Relaxed structures from a DFT study of SiF3 adsorbed on Si-terminated TaSi2(10-12)

They can include metastable forms and reference structures, such as a clean host or a free molecule. Learned potentials proposed many of the starting structures, and made any amorphous part.

A slab (F3Si61Ta27), relaxed in rev-vdW-DF2 with the first 45 atoms held:
91
Lattice="14.3049 0 0 -4.6427 10.6756 0 0 0 22.5" pbc="T T F"
Si 10.787 1.638 6
Si 6.519 2.264 6.038
Si -0.298 5.197 6
Si 9.74 5.822 6.038
Si 2.923 8.755 6
Si -1.344 9.381 6.038
Si 13.721 0.529 6.488
Si 2.636 4.087 6.488
Si 5.857 7.646 6.488
Ta 8.317 0.564 6.88
Si 4.068 1.101 6.86
Ta 11.538 4.123 6.88
Si 7.289 4.66 6.86
Ta 0.454 7.681 6.88
Si 10.509 8.218 6.86
Ta 0.257 3.004 7.31
Ta 3.478 6.563 7.31
Ta 6.698 10.121 7.31
Ta 1.67 0.107 7.74
Ta 4.891 3.665 7.74
Ta 8.112 7.224 7.74
Si 9.069 3.049 7.759
Si -2.015 6.607 7.759
Si 1.205 10.166 7.759
Si 12.182 1.921 8.132
Si 1.098 5.48 8.132
Si 4.319 9.038 8.132
Si 6.761 2.045 8.581
Si 2.493 2.671 8.62
Si 9.981 5.604 8.581
Si 5.714 6.229 8.62
Si -1.103 9.162 8.581
Si 8.935 9.788 8.62
Si 9.695 0.936 9.069
Si -1.389 4.494 9.069
Si 1.831 8.053 9.069
Si 0.042 1.508 9.442
Si 3.263 5.067 9.442
Si 6.483 8.625 9.442
Ta 4.291 0.971 9.461
Ta 7.512 4.53 9.461
Ta 10.733 8.088 9.461
Ta 10.536 3.411 9.891
Ta -0.548 6.97 9.891
Ta 2.672 10.528 9.891
Ta 11.948 0.519 10.295
Si 5.047 3.445 10.313
Ta 0.865 4.075 10.3
Si 8.263 6.996 10.33
Ta 4.084 7.637 10.302
Si -2.813 10.555 10.317
Si 8.179 2.326 10.696
Si 11.402 5.877 10.699
Si 0.318 9.442 10.698
Si 12.773 3.08 11.166
Si 5.91 6.009 11.236
Si 1.694 6.647 11.175
Si 9.109 9.552 11.249
Si 4.905 10.208 11.174
Si 2.7 2.457 11.259
Si 5.652 1.362 11.711
Si 8.875 4.919 11.714
Si -2.203 8.45 11.719
Ta 0.275 1.416 12.023
Ta 3.505 4.968 12.022
Ta 6.7 8.531 12.018
Si 10.399 1.924 12.207
Si -0.657 5.467 12.196
Si 2.545 9.043 12.214
Ta 3.336 0.228 12.391
Ta 6.552 3.792 12.396
Ta 9.778 7.341 12.456
Ta 7.911 0.923 12.843
Ta 0.056 8.032 12.847
Si 12.187 0.263 12.937
Si 1.136 3.829 12.944
Ta 11.133 4.47 12.851
Si 4.342 7.392 12.945
Si 4.155 2.673 13.242
Si 7.355 6.231 13.22
Si -3.685 9.838 13.153
Si 12.771 2.65 13.576
Si 8.873 3.31 13.625
Si 1.693 6.209 13.581
Si -2.153 6.826 13.614
Si 4.909 9.78 13.582
Si 1.012 10.435 13.619
Si 9.431 7.692 15.083
F 8.251 8.727 15.486
F 9.05 6.354 15.909
F 10.692 8.253 15.936

A slab (F3Si61Ta27), relaxed in rev-vdW-DF2 with the first 45 atoms held:
91
Lattice="14.3049 0 0 -4.6427 10.6756 0 0 0 22.5" pbc="T T F"
Si 10.787 1.638 6
Si 6.519 2.264 6.038
Si -0.298 5.197 6
Si 9.74 5.822 6.038
Si 2.923 8.755 6
Si -1.344 9.381 6.038
Si 13.721 0.529 6.488
Si 2.636 4.087 6.488
Si 5.857 7.646 6.488
Ta 8.317 0.564 6.88
Si 4.068 1.101 6.86
Ta 11.538 4.123 6.88
Si 7.289 4.66 6.86
Ta 0.454 7.681 6.88
Si 10.509 8.218 6.86
Ta 0.257 3.004 7.31
Ta 3.478 6.563 7.31
Ta 6.698 10.121 7.31
Ta 1.67 0.107 7.74
Ta 4.891 3.665 7.74
Ta 8.112 7.224 7.74
Si 9.069 3.049 7.759
Si -2.015 6.607 7.759
Si 1.205 10.166 7.759
Si 12.182 1.921 8.132
Si 1.098 5.48 8.132
Si 4.319 9.038 8.132
Si 6.761 2.045 8.581
Si 2.493 2.671 8.62
Si 9.981 5.604 8.581
Si 5.714 6.229 8.62
Si -1.103 9.162 8.581
Si 8.935 9.788 8.62
Si 9.695 0.936 9.069
Si -1.389 4.494 9.069
Si 1.831 8.053 9.069
Si 0.042 1.508 9.442
Si 3.263 5.067 9.442
Si 6.483 8.625 9.442
Ta 4.291 0.971 9.461
Ta 7.512 4.53 9.461
Ta 10.733 8.088 9.461
Ta 10.536 3.411 9.891
Ta -0.548 6.97 9.891
Ta 2.672 10.528 9.891
Ta 11.952 0.516 10.305
Si 5.043 3.442 10.312
Ta 0.867 4.076 10.301
Si 8.266 7.004 10.309
Ta 4.084 7.631 10.301
Si -2.81 10.562 10.31
Si 8.176 2.323 10.697
Si 11.4 5.897 10.695
Si 0.314 9.442 10.697
Si 12.788 3.08 11.137
Si 5.924 6.02 11.249
Si 1.693 6.644 11.178
Si 4.912 10.194 11.176
Si 2.706 2.462 11.26
Si 9.141 9.579 11.26
Si 5.647 1.362 11.718
Si 8.878 4.932 11.708
Si -2.209 8.485 11.703
Ta 0.293 1.404 12.026
Ta 3.509 4.969 12.026
Ta 6.73 8.524 12.024
Si 10.411 1.906 12.205
Si -0.677 5.483 12.212
Si 2.539 9.038 12.213
Ta 3.328 0.233 12.387
Ta 6.546 3.796 12.385
Ta 9.769 7.355 12.377
Ta 7.912 0.901 12.838
Ta 0.045 8.031 12.843
Si 1.133 3.832 12.94
Ta 11.15 4.469 12.87
Si 4.355 7.375 12.943
Si 12.204 0.247 12.952
Si 4.149 2.665 13.246
Si 7.359 6.225 13.237
Si -3.705 9.777 13.24
Si 12.804 2.638 13.507
Si 8.848 3.28 13.549
Si 1.681 6.211 13.585
Si -2.214 6.877 13.616
Si 4.893 9.751 13.584
Si 1.001 10.431 13.623
Si 10.969 4.453 15.503
F 9.829 5.418 16.115
F 10.672 3.014 16.181
F -1.989 4.93 16.258

A slab (F3Si61Ta27), relaxed in rev-vdW-DF2 with the first 45 atoms held:
91
Lattice="14.3049 0 0 -4.6427 10.6756 0 0 0 22.5" pbc="T T F"
Si 10.787 1.638 6
Si 6.519 2.264 6.038
Si -0.298 5.197 6
Si 9.74 5.822 6.038
Si 2.923 8.755 6
Si -1.344 9.381 6.038
Si 13.721 0.529 6.488
Si 2.636 4.087 6.488
Si 5.857 7.646 6.488
Ta 8.317 0.564 6.88
Si 4.068 1.101 6.86
Ta 11.538 4.123 6.88
Si 7.289 4.66 6.86
Ta 0.454 7.681 6.88
Si 10.509 8.218 6.86
Ta 0.257 3.004 7.31
Ta 3.478 6.563 7.31
Ta 6.698 10.121 7.31
Ta 1.67 0.107 7.74
Ta 4.891 3.665 7.74
Ta 8.112 7.224 7.74
Si 9.069 3.049 7.759
Si -2.015 6.607 7.759
Si 1.205 10.166 7.759
Si 12.182 1.921 8.132
Si 1.098 5.48 8.132
Si 4.319 9.038 8.132
Si 6.761 2.045 8.581
Si 2.493 2.671 8.62
Si 9.981 5.604 8.581
Si 5.714 6.229 8.62
Si -1.103 9.162 8.581
Si 8.935 9.788 8.62
Si 9.695 0.936 9.069
Si -1.389 4.494 9.069
Si 1.831 8.053 9.069
Si 0.042 1.508 9.442
Si 3.263 5.067 9.442
Si 6.483 8.625 9.442
Ta 4.291 0.971 9.461
Ta 7.512 4.53 9.461
Ta 10.733 8.088 9.461
Ta 10.536 3.411 9.891
Ta -0.548 6.97 9.891
Ta 2.672 10.528 9.891
Ta 11.953 0.512 10.291
Si 5.033 3.438 10.303
Ta 0.86 4.068 10.292
Ta 4.076 7.62 10.309
Si -2.823 10.556 10.307
Si 8.285 7.016 10.381
Si 8.193 2.319 10.689
Si 11.399 5.887 10.701
Si 0.316 9.44 10.687
Si 6 6.012 11.074
Si 12.773 3.07 11.162
Si 1.69 6.62 11.164
Si 4.93 10.177 11.195
Si 2.699 2.465 11.252
Si 9.142 9.573 11.286
Si 5.652 1.345 11.712
Si 8.852 4.926 11.739
Si -2.202 8.458 11.698
Ta 0.293 1.412 12.024
Ta 3.539 4.968 12.047
Ta 6.701 8.476 12.137
Si 10.383 1.929 12.197
Si -0.675 5.468 12.198
Si 2.491 9.079 12.171
Ta 3.33 0.231 12.364
Ta 6.529 3.737 12.37
Ta 9.837 7.362 12.441
Ta 7.92 0.907 12.832
Ta 11.137 4.474 12.835
Ta 0.059 8.031 12.832
Si 12.171 0.333 12.898
Si 1.16 3.86 12.934
Si 4.218 7.422 12.958
Si 4.138 2.623 13.244
Si -3.624 9.803 13.225
Si 6.144 5.997 13.419
Si 12.814 2.688 13.58
Si 8.878 3.286 13.63
Si 1.748 6.273 13.582
Si -2.151 6.86 13.634
Si 4.852 9.746 13.632
Si 0.996 10.429 13.628
Si 7.674 8.21 14.548
F 8.962 7.098 14.562
F 8.377 9.434 15.345
F 6.767 7.606 15.749

A slab (F3Si61Ta27), relaxed in rev-vdW-DF2 with the first 45 atoms held:
91
Lattice="14.3049 0 0 -4.6427 10.6756 0 0 0 22.5" pbc="T T F"
Si 10.787 1.638 6
Si 6.519 2.264 6.038
Si -0.298 5.197 6
Si 9.74 5.822 6.038
Si 2.923 8.755 6
Si -1.344 9.381 6.038
Si 13.721 0.529 6.488
Si 2.636 4.087 6.488
Si 5.857 7.646 6.488
Ta 8.317 0.564 6.88
Si 4.068 1.101 6.86
Ta 11.538 4.123 6.88
Si 7.289 4.66 6.86
Ta 0.454 7.681 6.88
Si 10.509 8.218 6.86
Ta 0.257 3.004 7.31
Ta 3.478 6.563 7.31
Ta 6.698 10.121 7.31
Ta 1.67 0.107 7.74
Ta 4.891 3.665 7.74
Ta 8.112 7.224 7.74
Si 9.069 3.049 7.759
Si -2.015 6.607 7.759
Si 1.205 10.166 7.759
Si 12.182 1.921 8.132
Si 1.098 5.48 8.132
Si 4.319 9.038 8.132
Si 6.761 2.045 8.581
Si 2.493 2.671 8.62
Si 9.981 5.604 8.581
Si 5.714 6.229 8.62
Si -1.103 9.162 8.581
Si 8.935 9.788 8.62
Si 9.695 0.936 9.069
Si -1.389 4.494 9.069
Si 1.831 8.053 9.069
Si 0.042 1.508 9.442
Si 3.263 5.067 9.442
Si 6.483 8.625 9.442
Ta 4.291 0.971 9.461
Ta 7.512 4.53 9.461
Ta 10.733 8.088 9.461
Ta 10.536 3.411 9.891
Ta -0.548 6.97 9.891
Ta 2.672 10.528 9.891
Ta 11.954 0.514 10.301
Si 5.048 3.444 10.31
Ta 0.864 4.072 10.297
Si 8.263 6.996 10.307
Ta 4.084 7.632 10.3
Si -2.801 10.584 10.308
Si 8.18 2.325 10.694
Si 11.407 5.88 10.691
Si 0.317 9.441 10.695
Si 12.769 3.087 11.167
Si 1.69 6.641 11.172
Si 4.915 10.202 11.176
Si 2.708 2.466 11.258
Si 5.92 6.018 11.258
Si 9.125 9.576 11.297
Si 5.657 1.368 11.713
Si 8.867 4.911 11.709
Si -2.215 8.466 11.74
Ta 0.287 1.443 12.004
Ta 3.509 4.971 12.023
Ta 6.729 8.526 12.027
Si 10.399 1.928 12.209
Si -0.676 5.489 12.205
Si 2.543 9.045 12.208
Ta 3.344 0.234 12.373
Ta 6.545 3.79 12.383
Ta 9.767 7.324 12.354
Ta 7.919 0.918 12.838
Ta 11.133 4.473 12.834
Ta 0.048 8.037 12.843
Si 12.207 0.287 12.939
Si 1.127 3.832 12.943
Si 4.34 7.385 12.943
Si 4.15 2.666 13.244
Si 7.374 6.228 13.233
Si -3.672 9.883 13.227
Si 12.793 2.679 13.575
Si 8.865 3.317 13.621
Si 1.685 6.21 13.575
Si -2.209 6.841 13.617
Si 4.893 9.754 13.581
Si 1.007 10.434 13.611
Si 10.025 9.438 15.441
F 9.144 8.115 15.654
F 9.164 10.629 16.073
F -2.991 9.271 16.366

A slab (F3Si61Ta27), relaxed in rev-vdW-DF2 with the first 45 atoms held:
91
Lattice="14.3049 0 0 -4.6427 10.6756 0 0 0 22.5" pbc="T T F"
Si 10.787 1.638 6
Si 6.519 2.264 6.038
Si -0.298 5.197 6
Si 9.74 5.822 6.038
Si 2.923 8.755 6
Si -1.344 9.381 6.038
Si 13.721 0.529 6.488
Si 2.636 4.087 6.488
Si 5.857 7.646 6.488
Ta 8.317 0.564 6.88
Si 4.068 1.101 6.86
Ta 11.538 4.123 6.88
Si 7.289 4.66 6.86
Ta 0.454 7.681 6.88
Si 10.509 8.218 6.86
Ta 0.257 3.004 7.31
Ta 3.478 6.563 7.31
Ta 6.698 10.121 7.31
Ta 1.67 0.107 7.74
Ta 4.891 3.665 7.74
Ta 8.112 7.224 7.74
Si 9.069 3.049 7.759
Si -2.015 6.607 7.759
Si 1.205 10.166 7.759
Si 12.182 1.921 8.132
Si 1.098 5.48 8.132
Si 4.319 9.038 8.132
Si 6.761 2.045 8.581
Si 2.493 2.671 8.62
Si 9.981 5.604 8.581
Si 5.714 6.229 8.62
Si -1.103 9.162 8.581
Si 8.935 9.788 8.62
Si 9.695 0.936 9.069
Si -1.389 4.494 9.069
Si 1.831 8.053 9.069
Si 0.042 1.508 9.442
Si 3.263 5.067 9.442
Si 6.483 8.625 9.442
Ta 4.291 0.971 9.461
Ta 7.512 4.53 9.461
Ta 10.733 8.088 9.461
Ta 10.536 3.411 9.891
Ta -0.548 6.97 9.891
Ta 2.672 10.528 9.891
Ta 11.952 0.516 10.305
Si 5.043 3.442 10.313
Ta 0.867 4.076 10.301
Si 8.265 7.004 10.309
Ta 4.084 7.631 10.301
Si -2.81 10.562 10.311
Si 8.176 2.323 10.697
Si 11.401 5.897 10.696
Si 0.314 9.442 10.697
Si 12.788 3.081 11.136
Si 1.692 6.644 11.178
Si 4.911 10.193 11.176
Si 2.705 2.462 11.26
Si 5.923 6.02 11.251
Si 9.14 9.58 11.261
Si 5.648 1.362 11.718
Si 8.879 4.931 11.708
Si -2.209 8.485 11.703
Ta 0.293 1.404 12.026
Ta 3.509 4.969 12.026
Ta 6.73 8.523 12.023
Si 10.411 1.907 12.205
Si -0.677 5.484 12.213
Si 2.539 9.039 12.213
Ta 3.328 0.233 12.387
Ta 6.547 3.796 12.385
Ta 9.769 7.355 12.377
Ta 7.912 0.901 12.839
Ta 0.045 8.032 12.843
Si 1.132 3.833 12.939
Ta 11.151 4.469 12.871
Si 4.354 7.375 12.944
Si 12.202 0.245 12.953
Si 4.15 2.665 13.246
Si 7.362 6.224 13.237
Si -3.704 9.777 13.239
Si 12.8 2.634 13.505
Si 8.849 3.282 13.55
Si 1.681 6.212 13.585
Si -2.215 6.878 13.616
Si 4.894 9.75 13.583
Si 1.001 10.432 13.623
Si 10.987 4.445 15.506
F 9.847 5.403 16.128
F 10.699 3.002 16.179
F -1.969 4.925 16.257
